Relaxed crystal structures

BaAgP (P63/mmc), relaxed in r2SCAN:
{"group": "P6_3/mmc", "cell": {"a": 4.502, "c": 8.947}, "sites": [["Ba", "2a", 0, 0, 0], ["Ag", "2c", "1/3", "2/3", 0.25], ["P", "2d", "1/3", "2/3", 0.75]]}

BaAuP (P-6m2), relaxed in r2SCAN:
{"group": "P-6m2", "cell": {"a": 4.408, "c": 4.597}, "sites": [["Ba", "1a", 0, 0, 0], ["Au", "1d", "1/3", "2/3", 0.5], ["P", "1f", "2/3", "1/3", 0.5]]}

KCoP (P4/nmm), relaxed in r2SCAN:
{"group": "P4/nmm", "origin": 2, "cell": {"a": 3.728, "c": 10.638}, "sites": [["K", "2c", 0.25, 0.25, 0.7141], ["Co", "2a", 0.75, 0.25, 0], ["P", "2c", 0.25, 0.25, 0.1085]]}

KFeP (P4/nmm), no spin, relaxed in r2SCAN:
{"group": "P4/nmm", "origin": 2, "cell": {"a": 3.783, "c": 10.496}, "sites": [["K", "2c", 0.25, 0.25, 0.7192], ["Fe", "2a", 0.75, 0.25, 0], ["P", "2c", 0.25, 0.25, 0.1039]]}

LiFeP (P4/nmm), relaxed in r2SCAN:
{"group": "P4/nmm", "origin": 2, "cell": {"a": 3.736, "c": 6.023}, "sites": [["Li", "2c", 0.25, 0.25, 0.6511], ["Fe", "2a", 0.75, 0.25, 0], ["P", "2c", 0.25, 0.25, 0.2218]]}

NaCoP (P4/nmm), relaxed in r2SCAN:
{"group": "P4/nmm", "origin": 2, "cell": {"a": 3.823, "c": 6.461}, "sites": [["Na", "2c", 0.25, 0.25, 0.6494], ["Co", "2a", 0.75, 0.25, 0], ["P", "2c", 0.25, 0.25, 0.1734]]}

KRhP (P4/nmm), relaxed in r2SCAN:
{"group": "P4/nmm", "origin": 2, "cell": {"a": 3.924, "c": 10.6}, "sites": [["K", "2c", 0.25, 0.25, 0.71], ["Rh", "2a", 0.75, 0.25, 0], ["P", "2c", 0.25, 0.25, 0.12]]}

BaRuP (P4/nmm), relaxed in r2SCAN:
{"group": "P4/nmm", "origin": 2, "cell": {"a": 4.057, "c": 10.005}, "sites": [["Ba", "2c", 0.25, 0.25, 0.7158], ["Ru", "2a", 0.75, 0.25, 0], ["P", "2c", 0.25, 0.25, 0.1148]]}

CaRuP (P4/nmm), relaxed in r2SCAN:
{"group": "P4/nmm", "origin": 2, "cell": {"a": 3.996, "c": 7.923}, "sites": [["Ca", "2c", 0.25, 0.25, 0.6931], ["Ru", "2a", 0.75, 0.25, 0], ["P", "2c", 0.25, 0.25, 0.1514]]}

LaRuP (P4/nmm), relaxed in r2SCAN:
{"group": "P4/nmm", "origin": 2, "cell": {"a": 4.017, "c": 8.338}, "sites": [["La", "2c", 0.25, 0.25, 0.7051], ["Ru", "2a", 0.75, 0.25, 0], ["P", "2c", 0.25, 0.25, 0.1473]]}

YRuP (P4/nmm), relaxed in r2SCAN:
{"group": "P4/nmm", "origin": 2, "cell": {"a": 4.007, "c": 6.732}, "sites": [["Y", "2c", 0.25, 0.25, 0.6706], ["Ru", "2a", 0.75, 0.25, 0], ["P", "2c", 0.25, 0.25, 0.1953]]}

NaRuP (P4/nmm), relaxed in r2SCAN:
{"group": "P4/nmm", "origin": 2, "cell": {"a": 4.017, "c": 6.551}, "sites": [["Na", "2c", 0.25, 0.25, 0.6444], ["Ru", "2a", 0.75, 0.25, 0], ["P", "2c", 0.25, 0.25, 0.1809]]}

KRuP (P4/nmm), relaxed in r2SCAN:
{"group": "P4/nmm", "origin": 2, "cell": {"a": 4.03, "c": 10.387}, "sites": [["K", "2c", 0.25, 0.25, 0.723], ["Ru", "2a", 0.75, 0.25, 0], ["P", "2c", 0.25, 0.25, 0.1095]]}

NaIrP (P4/nmm), relaxed in r2SCAN:
{"group": "P4/nmm", "origin": 2, "cell": {"a": 3.955, "c": 6.784}, "sites": [["Na", "2c", 0.25, 0.25, 0.645], ["Ir", "2a", 0.75, 0.25, 0], ["P", "2c", 0.25, 0.25, 0.1947]]}

CaRuP (P4/nmm), relaxed in r2SCAN:
{"group": "P4/nmm", "origin": 2, "cell": {"a": 4.068, "c": 6.693}, "sites": [["Ca", "2c", 0.25, 0.25, 0.6668], ["Ru", "2a", 0.75, 0.25, 0], ["P", "2c", 0.25, 0.25, 0.1824]]}
